Relaxed structures: P63/mmc Ti3SiC2(0001) on Fm-3m NiSi2(110)

10 cells of Ti3SiC2(0001) on 4 of NiSi2(110), with [1-100] along [001]; the film is strained by +1.2% and −0.8% in the plane and −0.1% along its normal. The learned potential PET-MAD placed the film on the substrate, for up to three pairs of terminations. DFT then relaxed up to 6 Å on each side of the interface, with the rest of the substrate held and the rest of the film rigid, and the same atoms of each slab alone.

The interface (40 C, 28 Ni, 76 Si and 60 Ti atoms), relaxed in r2SCAN+rVV10:
204
Lattice="0 5.3745 0 -15.2015 0 0 0 0 43.2" pbc="T T F"
Si -13.297 1.429 6.937
Si -9.497 1.429 6.937
Si -5.696 1.429 6.937
Si -1.896 1.429 6.937
Si -13.297 3.952 6.935
Si -9.496 3.952 6.935
Si -5.696 3.952 6.935
Si -1.895 3.952 6.935
Ni -15.198 0.004 7.047
Ni -11.398 0.004 7.047
Ni -7.597 0.004 7.047
Ni -3.797 0.004 7.047
Si -15.199 1.353 8.834
Si -11.399 1.353 8.834
Si -7.598 1.353 8.834
Si -3.798 1.353 8.834
Si -15.2 4.027 8.833
Si -11.4 4.027 8.833
Si -7.599 4.027 8.833
Si -3.799 4.027 8.833
Ni -13.3 2.69 8.986
Ni -9.499 2.69 8.986
Ni -5.699 2.69 8.986
Ni -1.899 2.69 8.986
Ni -11.401 0.001 10.777
Ni -7.601 0.001 10.777
Ni -3.801 0.001 10.777
Ni 0 0.001 10.777
Si -13.301 1.33 10.784
Si -9.5 1.33 10.784
Si -5.7 1.33 10.784
Si -1.9 1.33 10.784
Si -13.302 4.046 10.785
Si -9.501 4.046 10.785
Si -5.701 4.046 10.785
Si -1.9 4.046 10.785
Si -11.401 1.344 12.662
Si -7.601 1.344 12.662
Si -3.8 1.344 12.662
Si 0 1.344 12.662
Ni -13.301 2.687 12.662
Ni -9.501 2.687 12.662
Ni -5.701 2.687 12.662
Ni -1.9 2.687 12.662
Si -11.401 4.031 12.662
Si -7.601 4.031 12.662
Si -3.8 4.031 12.662
Si 0 4.031 12.662
Ni -11.398 0.028 14.52
Si -13.289 4.056 14.543
Si -9.507 4.057 14.541
Ni -15.199 5.367 14.539
Ni -7.599 5.367 14.536
Ni -3.798 5.372 14.535
Si -5.705 1.334 14.57
Si -1.891 1.335 14.573
Si -13.301 1.359 14.563
Si -9.495 1.361 14.563
Si -5.702 4.006 14.591
Si -1.894 4.003 14.595
Si -11.392 1.375 16.441
Ni -13.252 2.746 16.406
Ni -9.531 2.75 16.405
Si -3.799 3.933 16.397
Si -7.647 1.349 16.459
Si -3.798 1.271 16.51
Si -15.143 1.351 16.463
Ni -5.735 2.632 16.474
Ni -1.862 2.631 16.483
Si -15.181 4.048 16.481
Si -11.393 4.127 16.466
Si -7.61 4.057 16.482
Ni -3.805 5.171 18.209
Ni -15.05 0.04 18.292
Ni -11.382 0.109 18.328
Ni -7.723 0.051 18.302
Si -13.273 1.515 18.37
Si -9.506 1.522 18.368
Si -13.201 4.018 18.402
Si -9.567 4.018 18.403
Si -5.836 4.005 18.424
Si -1.758 4.018 18.43
Si -5.625 1.318 18.481
Si -1.958 1.3 18.49
Ti -14.374 2.887 20.533
Ti -11.346 2.886 20.475
Ti -8.318 2.891 20.521
Ti -12.895 0.161 20.572
Ti -9.806 0.162 20.57
Ti -6.744 0.167 20.619
Ti -3.743 0.233 20.607
Ti -0.75 0.17 20.624
Ti -5.272 2.864 20.651
Ti -2.226 2.859 20.659
C -12.866 1.982 21.619
C -9.829 1.984 21.617
C -11.349 4.644 21.624
C -6.797 1.976 21.654
C -3.749 1.977 21.691
C -0.697 1.974 21.657
C -14.399 4.655 21.664
C -8.297 4.654 21.659
C -5.255 4.671 21.699
C -2.238 4.669 21.702
Ti -14.379 1.082 22.944
Ti -11.347 1.083 22.917
Ti -8.316 1.083 22.939
Ti -12.86 3.759 22.932
Ti -9.834 3.759 22.93
Ti -5.271 1.08 22.98
Ti -2.225 1.079 22.982
Ti -6.798 3.763 22.964
Ti -3.748 3.779 22.973
Ti -0.697 3.763 22.966
C -12.863 0.181 24.214
C -9.832 0.181 24.213
C -6.793 0.186 24.225
C -3.747 0.189 24.234
C -0.701 0.186 24.226
C -14.381 2.871 24.219
C -11.347 2.87 24.215
C -8.314 2.871 24.219
C -5.272 2.872 24.233
C -2.223 2.872 24.234
Ti -12.868 1.973 25.325
Ti -9.828 1.973 25.325
Ti -6.787 1.973 25.325
Ti -3.747 1.973 25.325
Ti -0.707 1.973 25.325
Ti -14.388 4.66 25.325
Ti -11.348 4.66 25.325
Ti -8.307 4.66 25.325
Ti -5.267 4.66 25.325
Ti -2.227 4.66 25.325
Si -14.388 1.066 27.347
Si -11.347 1.066 27.347
Si -8.307 1.066 27.347
Si -5.267 1.066 27.347
Si -2.227 1.066 27.347
Si -12.868 3.753 27.347
Si -9.827 3.753 27.347
Si -6.787 3.753 27.347
Si -3.747 3.753 27.347
Si -0.706 3.753 27.347
Ti -12.868 1.973 29.369
Ti -9.828 1.973 29.369
Ti -6.787 1.973 29.369
Ti -3.747 1.973 29.369
Ti -0.707 1.973 29.369
Ti -14.388 4.66 29.369
Ti -11.348 4.66 29.369
Ti -8.307 4.66 29.369
Ti -5.267 4.66 29.369
Ti -2.227 4.66 29.369
C -12.868 0.184 30.476
C -9.828 0.184 30.476
C -6.787 0.184 30.476
C -3.747 0.184 30.476
C -0.707 0.184 30.476
C -14.388 2.871 30.476
C -11.348 2.871 30.476
C -8.307 2.871 30.476
C -5.267 2.871 30.476
C -2.227 2.871 30.476
Ti -14.388 1.082 31.762
Ti -11.348 1.082 31.762
Ti -8.307 1.082 31.762
Ti -5.267 1.082 31.762
Ti -2.227 1.082 31.762
Ti -12.868 3.769 31.762
Ti -9.827 3.769 31.762
Ti -6.787 3.769 31.762
Ti -3.747 3.769 31.762
Ti -0.707 3.769 31.762
C -12.868 1.978 33.037
C -9.828 1.978 33.037
C -6.787 1.978 33.037
C -3.747 1.978 33.037
C -0.707 1.978 33.037
C -14.388 4.665 33.037
C -11.348 4.665 33.037
C -8.307 4.665 33.037
C -5.267 4.665 33.037
C -2.227 4.665 33.037
Ti -12.868 0.19 34.152
Ti -9.827 0.19 34.152
Ti -6.787 0.19 34.152
Ti -3.747 0.19 34.152
Ti -0.706 0.19 34.152
Ti -14.388 2.877 34.152
Ti -11.347 2.877 34.152
Ti -8.307 2.877 34.152
Ti -5.267 2.877 34.152
Ti -2.227 2.877 34.152
Si -14.383 1.102 36.297
Si -11.343 1.102 36.297
Si -8.303 1.102 36.297
Si -5.263 1.102 36.297
Si -2.222 1.102 36.297
Si -12.863 3.789 36.297
Si -9.823 3.789 36.297
Si -6.783 3.789 36.297
Si -3.742 3.789 36.297
Si -0.702 3.789 36.297

The strained slab of P63/mmc Ti3SiC2(0001) alone (40 C, 20 Si and 60 Ti atoms), relaxed in r2SCAN+rVV10:
120
Lattice="0 5.3745 0 -15.2015 0 0 0 0 28.8" pbc="T T F"
Ti -12.858 0.218 6.555
Ti -9.817 0.218 6.555
Ti -6.777 0.218 6.555
Ti -3.737 0.218 6.555
Ti -0.697 0.218 6.555
Ti -14.378 2.905 6.556
Ti -11.337 2.905 6.555
Ti -8.297 2.905 6.555
Ti -5.257 2.905 6.555
Ti -2.216 2.905 6.555
C -12.858 2.003 7.585
C -9.817 2.003 7.586
C -6.777 2.004 7.586
C -3.737 2.004 7.585
C -0.697 2.004 7.586
C -14.378 4.691 7.586
C -11.337 4.691 7.585
C -8.297 4.691 7.586
C -5.257 4.691 7.586
C -2.217 4.691 7.586
Ti -14.377 1.109 8.915
Ti -11.338 1.109 8.915
Ti -8.297 1.109 8.915
Ti -5.257 1.109 8.915
Ti -2.217 1.109 8.915
Ti -12.857 3.796 8.915
Ti -9.817 3.797 8.915
Ti -6.777 3.797 8.915
Ti -3.737 3.796 8.915
Ti -0.696 3.797 8.915
C -12.858 0.214 10.179
C -9.817 0.214 10.179
C -6.777 0.214 10.179
C -3.737 0.214 10.179
C -0.696 0.214 10.179
C -14.378 2.901 10.179
C -11.337 2.901 10.179
C -8.297 2.901 10.179
C -5.257 2.901 10.179
C -2.217 2.901 10.179
Ti -12.858 2.002 11.278
Ti -9.817 2.002 11.278
Ti -6.777 2.002 11.278
Ti -3.737 2.002 11.278
Ti -0.696 2.002 11.278
Ti -14.378 4.689 11.278
Ti -11.338 4.689 11.278
Ti -8.297 4.689 11.278
Ti -5.257 4.689 11.278
Ti -2.217 4.689 11.278
Si -14.377 1.095 13.3
Si -11.337 1.095 13.3
Si -8.297 1.095 13.3
Si -5.257 1.095 13.3
Si -2.216 1.095 13.3
Si -12.857 3.782 13.3
Si -9.817 3.782 13.3
Si -6.777 3.782 13.3
Si -3.737 3.782 13.3
Si -0.696 3.782 13.3
Ti -12.858 2.002 15.322
Ti -9.817 2.002 15.322
Ti -6.777 2.002 15.322
Ti -3.737 2.002 15.322
Ti -0.697 2.002 15.322
Ti -14.378 4.689 15.322
Ti -11.338 4.689 15.322
Ti -8.297 4.689 15.322
Ti -5.257 4.689 15.322
Ti -2.217 4.689 15.322
C -12.858 0.213 16.43
C -9.817 0.213 16.43
C -6.777 0.213 16.43
C -3.737 0.213 16.43
C -0.697 0.213 16.43
C -14.378 2.9 16.43
C -11.338 2.9 16.43
C -8.297 2.9 16.43
C -5.257 2.9 16.43
C -2.217 2.9 16.43
Ti -14.378 1.111 17.716
Ti -11.337 1.111 17.716
Ti -8.297 1.111 17.716
Ti -5.257 1.111 17.716
Ti -2.216 1.111 17.716
Ti -12.858 3.798 17.716
Ti -9.817 3.798 17.716
Ti -6.777 3.798 17.716
Ti -3.737 3.798 17.716
Ti -0.696 3.798 17.716
C -12.858 2.007 18.99
C -9.817 2.007 18.99
C -6.777 2.007 18.99
C -3.737 2.007 18.99
C -0.696 2.007 18.99
C -14.378 4.694 18.99
C -11.337 4.694 18.99
C -8.297 4.694 18.99
C -5.257 4.694 18.99
C -2.216 4.694 18.99
Ti -12.857 0.219 20.105
Ti -9.817 0.219 20.105
Ti -6.777 0.219 20.105
Ti -3.736 0.219 20.105
Ti -0.696 0.219 20.105
Ti -14.377 2.906 20.105
Ti -11.337 2.906 20.105
Ti -8.297 2.906 20.105
Ti -5.257 2.906 20.105
Ti -2.216 2.906 20.105
Si -14.373 1.131 22.251
Si -11.333 1.131 22.251
Si -8.293 1.131 22.251
Si -5.252 1.131 22.251
Si -2.212 1.131 22.251
Si -12.853 3.819 22.251
Si -9.813 3.819 22.251
Si -6.773 3.819 22.251
Si -3.732 3.819 22.251
Si -0.692 3.819 22.251
